Relaxed crystal structures

SnAs2Te4 (R-3m), relaxed in r2SCAN+rVV10:
{"group": "R-3m", "cell": {"a": 4.167, "c": 40.629}, "sites": [["Sn", "3a", 0, 0, 0], ["As", "6c", 0, 0, 0.4265], ["Te", "6c", 0, 0, 0.1304], ["Te", "6c", 0, 0, 0.2852]]}

SnSb2Te4 (P63mc), relaxed in r2SCAN+rVV10:
{"group": "P6_3mc", "cell": {"a": 4.325, "c": 28.262}, "sites": [["Sn", "2b", "1/3", "2/3", 0.25], ["Sb", "2b", "1/3", "2/3", 0.613], ["Sb", "2a", 0, 0, 0.387], ["Te", "2b", "1/3", "2/3", 0.054], ["Te", "2a", 0, 0, 0.1829], ["Te", "2b", "1/3", "2/3", 0.8167], ["Te", "2b", "1/3", "2/3", 0.4458]]}

GeAs2Te4 (R-3m), relaxed in r2SCAN+rVV10:
{"group": "R-3m", "cell": {"a": 4.094, "c": 39.769}, "sites": [["Ge", "3a", 0, 0, 0], ["As", "6c", 0, 0, 0.4237], ["Te", "6c", 0, 0, 0.1295], ["Te", "6c", 0, 0, 0.2896]]}

PbGa2Te4 (I422), relaxed in r2SCAN+rVV10:
{"group": "I422", "cell": {"a": 8.133, "c": 6.686}, "sites": [["Pb", "2a", 0, 0, 0], ["Ga", "4c", 0, 0.5, 0], ["Te", "8j", 0.1774, 0.6774, 0.25]]}

SnSb2Te4 (P2/m), relaxed in r2SCAN+rVV10:
{"group": "P2/m", "cell": {"a": 7.482, "b": 4.349, "c": 7.572, "beta": 108.49}, "sites": [["Sn", "1a", 0, 0, 0], ["Sb", "1f", 0, 0.5, 0.5], ["Sb", "1g", 0.5, 0, 0.5], ["Te", "2m", 0.2509, 0, 0.7471], ["Te", "2n", 0.2569, 0.5, 0.2479]]}

SnSb2Te4 (R-3m), relaxed in r2SCAN+rVV10:
{"group": "R-3m", "cell": {"a": 4.338, "c": 83.705}, "sites": [["Sn", "6c", 0, 0, 0.3561], ["Sb", "6c", 0, 0, 0.0687], ["Sb", "6c", 0, 0, 0.1433], ["Te", "3a", 0, 0, 0], ["Te", "3b", 0, 0, 0.5], ["Te", "6c", 0, 0, 0.21], ["Te", "6c", 0, 0, 0.2883], ["Te", "6c", 0, 0, 0.4217]]}

SnSb2Te4 (R3m), relaxed in r2SCAN+rVV10:
{"group": "R3m", "cell": {"a": 4.323, "c": 42.394}, "sites": [["Sn", "3a", 0, 0, 0.5735], ["Sb", "3a", 0, 0, 0.002], ["Sb", "3a", 0, 0, 0.4277], ["Te", "3a", 0, 0, 0.7138], ["Te", "3a", 0, 0, 0.1336], ["Te", "3a", 0, 0, 0.2948], ["Te", "3a", 0, 0, 0.8693]]}
